Relaxed structures from a DFT study of Al(CH3CH(CH3)O)(N(CH3)2)2 adsorbed on Al-terminated Al3Ti(110)

They can include metastable forms and reference structures, such as a clean host or a free molecule. Learned potentials proposed many of the starting structures, and made any amorphous part.

A slab (Al89C7H19N2OTi24), relaxed in rev-vdW-DF2 with the first 64 atoms held:
142
Lattice="13.8447 0 0 -3.1364 13.4847 0 0 0 27.5" pbc="T T F"
Al 2.4 0.843 6
Al 9.322 0.843 6
Al 0.277 2.528 6
Al 7.2 2.528 6
Al 5.077 4.214 6
Al 11.999 4.214 6
Al 2.954 5.9 6
Al 9.877 5.9 6
Al 0.832 7.585 6
Al 7.754 7.585 6
Al -1.291 9.271 6
Al 5.631 9.271 6
Al 3.509 10.956 6
Al 10.431 10.956 6
Al 1.386 12.642 6
Al 8.309 12.642 6
Al 0 0 7.355
Ti 6.922 0 7.355
Al 4.8 1.686 7.355
Ti 11.722 1.686 7.355
Ti 2.677 3.371 7.355
Al 9.599 3.371 7.355
Al 0.554 5.057 7.355
Ti 7.477 5.057 7.355
Ti -1.568 6.742 7.355
Al 5.354 6.742 7.355
Ti 3.232 8.428 7.355
Al 10.154 8.428 7.355
Al 1.109 10.114 7.355
Ti 8.031 10.114 7.355
Ti -1.014 11.799 7.355
Al 5.909 11.799 7.355
Al 2.4 0.843 8.71
Al 9.322 0.843 8.71
Al 0.277 2.528 8.71
Al 7.2 2.528 8.71
Al 5.077 4.214 8.71
Al 11.999 4.214 8.71
Al 2.954 5.9 8.71
Al 9.877 5.9 8.71
Al 0.832 7.585 8.71
Al 7.754 7.585 8.71
Al -1.291 9.271 8.71
Al 5.631 9.271 8.71
Al 3.509 10.956 8.71
Al 10.431 10.956 8.71
Al 1.386 12.642 8.71
Al 8.309 12.642 8.71
Ti 0 0 10.066
Al 6.922 0 10.066
Ti 4.8 1.686 10.066
Al 11.722 1.686 10.066
Al 2.677 3.371 10.066
Ti 9.599 3.371 10.066
Ti 0.554 5.057 10.066
Al 7.477 5.057 10.066
Al -1.568 6.742 10.066
Ti 5.354 6.742 10.066
Al 3.232 8.428 10.066
Ti 10.154 8.428 10.066
Ti 1.109 10.114 10.066
Al 8.031 10.114 10.066
Al -1.014 11.799 10.066
Ti 5.909 11.799 10.066
Al 2.408 0.848 11.416
Al 9.323 0.834 11.39
Al 0.278 2.525 11.411
Al 7.2 2.531 11.446
Al 5.077 4.226 11.416
Al 12.001 4.213 11.403
Al 2.948 5.908 11.367
Al 9.873 5.894 11.368
Al 0.824 7.589 11.414
Al -1.297 9.273 11.416
Al 5.633 9.272 11.389
Al 3.509 10.963 11.417
Al 10.428 10.952 11.42
Al 1.392 12.647 11.419
Al 8.312 12.634 11.416
Al 7.755 7.576 11.461
Ti 6.943 0.017 12.803
Ti 11.737 1.672 12.769
Ti 2.671 3.398 12.77
Ti 7.463 5.04 12.773
Ti 12.259 6.739 12.78
Ti 3.217 8.446 12.772
Ti 8.017 10.094 12.801
Ti -1.012 11.808 12.782
Al 9.609 3.326 12.869
Al 0.526 5.055 12.946
Al 5.349 6.762 12.937
Al 5.913 11.799 12.949
Al 4.858 1.752 13.047
Al 10.112 8.393 13.03
Al 1.102 10.131 12.967
Al -3.131 13.477 12.966
Al 9.362 0.802 14.016
Al 12.007 4.198 14.04
Al 9.865 5.834 13.952
Al 2.876 5.964 13.965
Al 5.62 9.3 14.01
Al 2.403 0.858 14.056
Al 0.283 2.524 14.055
Al 4.946 4.249 14.145
Al 0.79 7.61 14.059
Al -1.307 9.283 14.059
Al 10.427 10.947 14.066
Al 3.502 10.981 14.065
Al 8.323 12.618 14.062
Al 1.392 12.667 14.065
Al 7.359 2.599 14.23
Al 7.705 7.515 14.249
Al 7.108 5.033 15.533
H 9.796 3.813 15.935
O 5.327 4.644 15.974
N 7.753 3.269 16.187
H 2.706 3.899 16.158
N 7.489 6.853 16.236
H 5.468 7.497 16.41
H 9.563 6.436 16.528
H 9.549 2.175 16.589
C 9.164 3.212 16.607
H 5.921 2.409 16.852
H 3.985 5.902 16.911
C 6.434 7.635 16.917
H 6.683 8.711 16.888
H 7.358 1.371 17.048
C 8.744 7 17.005
C 6.986 2.41 17.115
C 3.287 3.873 17.09
C 4.413 4.896 17.087
H 9.054 8.059 17.053
H 3.686 2.854 17.217
H 9.276 3.597 17.639
H 2.604 4.084 17.927
H 8.622 6.625 18.038
H 6.329 7.344 17.975
H 7.102 2.746 18.161
H 6.152 5.341 18.344
C 5.157 4.882 18.42
H 5.28 3.856 18.791
H 4.581 5.446 19.169

A slab (Al89C7H19N2OTi24), relaxed in rev-vdW-DF2 with the first 64 atoms held:
142
Lattice="13.8447 0 0 -3.1364 13.4847 0 0 0 27.5" pbc="T T F"
Al 2.4 0.843 6
Al 9.322 0.843 6
Al 0.277 2.528 6
Al 7.2 2.528 6
Al 5.077 4.214 6
Al 11.999 4.214 6
Al 2.954 5.9 6
Al 9.877 5.9 6
Al 0.832 7.585 6
Al 7.754 7.585 6
Al -1.291 9.271 6
Al 5.631 9.271 6
Al 3.509 10.956 6
Al 10.431 10.956 6
Al 1.386 12.642 6
Al 8.309 12.642 6
Al 0 0 7.355
Ti 6.922 0 7.355
Al 4.8 1.686 7.355
Ti 11.722 1.686 7.355
Ti 2.677 3.371 7.355
Al 9.599 3.371 7.355
Al 0.554 5.057 7.355
Ti 7.477 5.057 7.355
Ti -1.568 6.742 7.355
Al 5.354 6.742 7.355
Ti 3.232 8.428 7.355
Al 10.154 8.428 7.355
Al 1.109 10.114 7.355
Ti 8.031 10.114 7.355
Ti -1.014 11.799 7.355
Al 5.909 11.799 7.355
Al 2.4 0.843 8.71
Al 9.322 0.843 8.71
Al 0.277 2.528 8.71
Al 7.2 2.528 8.71
Al 5.077 4.214 8.71
Al 11.999 4.214 8.71
Al 2.954 5.9 8.71
Al 9.877 5.9 8.71
Al 0.832 7.585 8.71
Al 7.754 7.585 8.71
Al -1.291 9.271 8.71
Al 5.631 9.271 8.71
Al 3.509 10.956 8.71
Al 10.431 10.956 8.71
Al 1.386 12.642 8.71
Al 8.309 12.642 8.71
Ti 0 0 10.066
Al 6.922 0 10.066
Ti 4.8 1.686 10.066
Al 11.722 1.686 10.066
Al 2.677 3.371 10.066
Ti 9.599 3.371 10.066
Ti 0.554 5.057 10.066
Al 7.477 5.057 10.066
Al -1.568 6.742 10.066
Ti 5.354 6.742 10.066
Al 3.232 8.428 10.066
Ti 10.154 8.428 10.066
Ti 1.109 10.114 10.066
Al 8.031 10.114 10.066
Al -1.014 11.799 10.066
Ti 5.909 11.799 10.066
Al 2.396 0.839 11.357
Al 9.314 0.844 11.416
Al 0.276 2.528 11.402
Al 7.196 2.525 11.42
Al 5.081 4.21 11.415
Al 11.996 4.214 11.411
Al 2.959 5.894 11.414
Al 9.879 5.909 11.411
Al 0.841 7.584 11.357
Al 7.758 7.592 11.42
Al -1.279 9.274 11.415
Al 5.637 9.273 11.417
Al 3.511 10.959 11.396
Al 8.299 12.639 11.394
Al 10.433 10.956 11.453
Al 1.378 12.641 11.465
Ti 11.705 1.697 12.769
Ti 2.677 3.355 12.777
Ti 7.482 5.06 12.78
Ti -1.542 6.743 12.77
Ti 3.25 8.419 12.771
Ti 8.042 10.136 12.807
Ti -1.024 11.78 12.773
Ti 3.771 13.468 12.803
Al 0.555 5.023 12.945
Al 1.131 10.116 12.943
Al 10.66 13.479 12.871
Al 4.778 1.642 13.025
Al 9.589 3.372 12.963
Al 5.371 6.74 12.965
Al 5.905 11.802 12.952
Al 10.206 8.501 13.054
Al 2.34 0.82 13.931
Al 0.904 7.518 13.95
Al 0.259 2.533 14.036
Al 9.883 5.902 14.046
Al 3.534 10.953 14.025
Al 8.26 12.67 14.023
Al 9.296 0.852 14.063
Al 7.19 2.524 14.067
Al 5.091 4.203 14.059
Al 11.99 4.218 14.056
Al 2.986 5.866 14.057
Al 7.775 7.596 14.065
Al -1.223 9.153 14.142
Al 5.653 9.27 14.066
Al 10.463 11.131 14.251
Al 1.336 12.595 14.262
Al -0.943 11.432 15.525
H 0.455 0.322 15.89
O -0.843 9.602 15.965
N 11.068 11.702 16.213
N 0.689 12.289 16.242
H -1.479 6.88 16.278
H 2.903 0.722 16.46
H 1.843 10.527 16.459
C 10.726 13.085 16.595
H 9.631 13.24 16.594
H 0.882 7.574 16.663
H 10.999 7.938 16.661
H 10.553 9.766 16.927
C 3.623 0.068 16.982
C 11.989 7.612 17.009
C 1.639 11.458 17.006
H 4.572 0.626 17.072
H 2.596 11.993 17.14
C -0.867 8.76 17.172
C 10.43 10.815 17.207
H 9.346 11.025 17.247
C 0.512 8.197 17.494
H -2.744 13.31 17.611
H 1.255 8.972 17.702
H 11.862 7.098 17.974
H -1.19 9.422 17.993
H 1.24 11.211 18.007
H 0.098 13.358 17.998
H 10.844 10.974 18.221
H 0.436 7.549 18.381

A slab (Al89C7H19N2OTi24), relaxed in rev-vdW-DF2 with the first 64 atoms held:
142
Lattice="13.8447 0 0 -3.1364 13.4847 0 0 0 27.5" pbc="T T F"
Al 2.4 0.843 6
Al 9.322 0.843 6
Al 0.277 2.528 6
Al 7.2 2.528 6
Al 5.077 4.214 6
Al 11.999 4.214 6
Al 2.954 5.9 6
Al 9.877 5.9 6
Al 0.832 7.585 6
Al 7.754 7.585 6
Al -1.291 9.271 6
Al 5.631 9.271 6
Al 3.509 10.956 6
Al 10.431 10.956 6
Al 1.386 12.642 6
Al 8.309 12.642 6
Al 0 0 7.355
Ti 6.922 0 7.355
Al 4.8 1.686 7.355
Ti 11.722 1.686 7.355
Ti 2.677 3.371 7.355
Al 9.599 3.371 7.355
Al 0.554 5.057 7.355
Ti 7.477 5.057 7.355
Ti -1.568 6.742 7.355
Al 5.354 6.742 7.355
Ti 3.232 8.428 7.355
Al 10.154 8.428 7.355
Al 1.109 10.114 7.355
Ti 8.031 10.114 7.355
Ti -1.014 11.799 7.355
Al 5.909 11.799 7.355
Al 2.4 0.843 8.71
Al 9.322 0.843 8.71
Al 0.277 2.528 8.71
Al 7.2 2.528 8.71
Al 5.077 4.214 8.71
Al 11.999 4.214 8.71
Al 2.954 5.9 8.71
Al 9.877 5.9 8.71
Al 0.832 7.585 8.71
Al 7.754 7.585 8.71
Al -1.291 9.271 8.71
Al 5.631 9.271 8.71
Al 3.509 10.956 8.71
Al 10.431 10.956 8.71
Al 1.386 12.642 8.71
Al 8.309 12.642 8.71
Ti 0 0 10.066
Al 6.922 0 10.066
Ti 4.8 1.686 10.066
Al 11.722 1.686 10.066
Al 2.677 3.371 10.066
Ti 9.599 3.371 10.066
Ti 0.554 5.057 10.066
Al 7.477 5.057 10.066
Al -1.568 6.742 10.066
Ti 5.354 6.742 10.066
Al 3.232 8.428 10.066
Ti 10.154 8.428 10.066
Ti 1.109 10.114 10.066
Al 8.031 10.114 10.066
Al -1.014 11.799 10.066
Ti 5.909 11.799 10.066
Al 2.402 0.847 11.418
Al 9.324 0.84 11.41
Al 0.281 2.526 11.417
Al 7.202 2.528 11.375
Al 12.002 4.213 11.409
Al 2.954 5.901 11.377
Al 9.877 5.897 11.377
Al 0.828 7.587 11.414
Al -1.296 9.271 11.415
Al 5.63 9.27 11.376
Al 3.506 10.96 11.414
Al 10.428 10.953 11.418
Al 1.385 12.646 11.415
Al 8.311 12.639 11.417
Al 5.086 4.219 11.456
Al 7.751 7.575 11.456
Ti 6.924 0.006 12.776
Ti 11.736 1.674 12.775
Ti 2.681 3.392 12.785
Ti 7.501 5.037 12.81
Ti 12.27 6.739 12.777
Ti 3.221 8.436 12.773
Ti 8.011 10.105 12.785
Ti -1.017 11.801 12.785
Al 9.637 3.343 12.908
Al 4.825 1.728 12.998
Al 0.537 5.051 12.952
Al 5.356 6.74 12.969
Al 10.117 8.394 13
Al 1.1 10.12 12.965
Al 5.911 11.818 12.952
Al -3.132 13.481 12.971
Al 7.263 2.531 13.974
Al 9.887 5.839 13.978
Al 2.906 5.913 13.988
Al 5.606 9.315 13.986
Al 9.341 0.833 14.055
Al 2.407 0.858 14.066
Al 0.291 2.528 14.065
Al 12.013 4.198 14.055
Al 0.81 7.595 14.06
Al -1.305 9.272 14.06
Al 10.417 10.945 14.066
Al 3.494 10.975 14.06
Al 8.312 12.628 14.065
Al 1.381 12.654 14.06
Al 5.062 4.245 14.235
Al 7.715 7.59 14.234
Al 7.335 5.167 15.727
H 9.783 3.241 16.001
N 5.484 4.486 16.184
N 7.553 7.125 16.181
H 6.273 2.505 16.375
H 4.323 6.259 16.411
H 9.663 6.845 16.397
H 5.548 7.82 16.377
H 4.577 2.691 16.893
C 5.567 3.182 16.884
O 8.328 4.391 16.919
C 4.509 5.307 16.927
C 8.829 7.361 16.898
C 6.508 7.873 16.908
H 9.062 8.441 16.914
C 9.435 3.517 17.023
H 3.543 4.775 17.008
H 6.787 8.94 16.99
H 8.243 1.698 17.199
H 10.924 5.102 17.193
C 9.032 2.235 17.748
C 10.591 4.209 17.744
H 9.893 1.557 17.849
H 11.452 3.53 17.839
H 5.925 3.315 17.918
H 4.868 5.522 17.949
H 8.775 6.979 17.93
H 6.372 7.475 17.928
H 8.653 2.473 18.755
H 10.275 4.52 18.753

A slab (Al89C7H19N2OTi24), relaxed in rev-vdW-DF2 with the first 64 atoms held:
142
Lattice="13.8447 0 0 -3.1364 13.4847 0 0 0 27.5" pbc="T T F"
Al 2.4 0.843 6
Al 9.322 0.843 6
Al 0.277 2.528 6
Al 7.2 2.528 6
Al 5.077 4.214 6
Al 11.999 4.214 6
Al 2.954 5.9 6
Al 9.877 5.9 6
Al 0.832 7.585 6
Al 7.754 7.585 6
Al -1.291 9.271 6
Al 5.631 9.271 6
Al 3.509 10.956 6
Al 10.431 10.956 6
Al 1.386 12.642 6
Al 8.309 12.642 6
Al 0 0 7.355
Ti 6.922 0 7.355
Al 4.8 1.686 7.355
Ti 11.722 1.686 7.355
Ti 2.677 3.371 7.355
Al 9.599 3.371 7.355
Al 0.554 5.057 7.355
Ti 7.477 5.057 7.355
Ti -1.568 6.742 7.355
Al 5.354 6.742 7.355
Ti 3.232 8.428 7.355
Al 10.154 8.428 7.355
Al 1.109 10.114 7.355
Ti 8.031 10.114 7.355
Ti -1.014 11.799 7.355
Al 5.909 11.799 7.355
Al 2.4 0.843 8.71
Al 9.322 0.843 8.71
Al 0.277 2.528 8.71
Al 7.2 2.528 8.71
Al 5.077 4.214 8.71
Al 11.999 4.214 8.71
Al 2.954 5.9 8.71
Al 9.877 5.9 8.71
Al 0.832 7.585 8.71
Al 7.754 7.585 8.71
Al -1.291 9.271 8.71
Al 5.631 9.271 8.71
Al 3.509 10.956 8.71
Al 10.431 10.956 8.71
Al 1.386 12.642 8.71
Al 8.309 12.642 8.71
Ti 0 0 10.066
Al 6.922 0 10.066
Ti 4.8 1.686 10.066
Al 11.722 1.686 10.066
Al 2.677 3.371 10.066
Ti 9.599 3.371 10.066
Ti 0.554 5.057 10.066
Al 7.477 5.057 10.066
Al -1.568 6.742 10.066
Ti 5.354 6.742 10.066
Al 3.232 8.428 10.066
Ti 10.154 8.428 10.066
Ti 1.109 10.114 10.066
Al 8.031 10.114 10.066
Al -1.014 11.799 10.066
Ti 5.909 11.799 10.066
Al 9.327 0.841 11.415
Al 2.401 0.854 11.45
Al 0.275 2.533 11.392
Al 7.201 2.526 11.38
Al 5.066 4.209 11.448
Al 11.992 4.214 11.409
Al 2.951 5.901 11.382
Al 9.871 5.901 11.417
Al 0.83 7.589 11.406
Al 7.75 7.58 11.42
Al -1.293 9.275 11.417
Al 5.633 9.265 11.416
Al 3.511 10.952 11.413
Al 10.435 10.96 11.418
Al 1.388 12.643 11.376
Al 8.315 12.643 11.415
Ti 11.729 1.689 12.784
Ti 2.644 3.397 12.795
Ti 7.463 5.028 12.794
Ti 12.26 6.755 12.774
Ti 3.23 8.419 12.781
Ti 8.036 10.111 12.783
Ti -0.99 11.812 12.789
Ti 3.798 13.474 12.769
Al 4.795 1.682 12.927
Al 0.512 5.086 12.889
Al 0.047 0.042 13.018
Al 9.609 3.372 12.958
Al 5.325 6.691 13.013
Al 10.148 8.431 12.971
Al 1.108 10.095 12.95
Al 5.92 11.79 12.964
Al 7.234 2.499 13.997
Al 0.267 2.591 14.009
Al 2.89 5.896 13.99
Al 0.812 7.601 14.048
Al 1.42 12.591 13.989
Al 9.342 0.83 14.062
Al 11.983 4.231 14.055
Al 9.86 5.9 14.063
Al 7.746 7.57 14.066
Al -1.296 9.285 14.064
Al 5.639 9.255 14.061
Al 3.529 10.935 14.06
Al 10.446 10.969 14.064
Al 8.324 12.639 14.06
Al 2.48 0.862 14.222
Al 5.068 4.153 14.226
Al 2.702 3.305 15.688
H 0.453 5.304 15.799
O 4.522 3.788 15.995
H 4.84 1.183 16.246
N 2.722 1.349 16.16
H 0.622 1.292 16.532
H 7.158 4.423 16.577
H 5.391 6.306 16.582
C 3.951 0.832 16.79
H -1.666 13.226 16.802
H 0.823 13.209 16.796
C 1.552 0.838 16.911
C 0.655 5.093 16.86
N 1.676 4.079 17.002
H 6.713 2.808 17.203
C 6.568 3.891 17.34
C 5.097 4.266 17.255
H -0.305 4.775 17.322
H 3.792 5.999 17.324
H 0.941 6.054 17.345
C 4.865 5.764 17.386
H 4.026 1.169 17.841
H 1.633 1.075 17.984
H 4.549 3.74 18.052
H 6.963 4.167 18.33
C 1.876 3.769 18.405
H 5.251 6.127 18.351
H 2.622 2.973 18.544
H 0.935 3.428 18.886
H 2.224 4.655 18.981
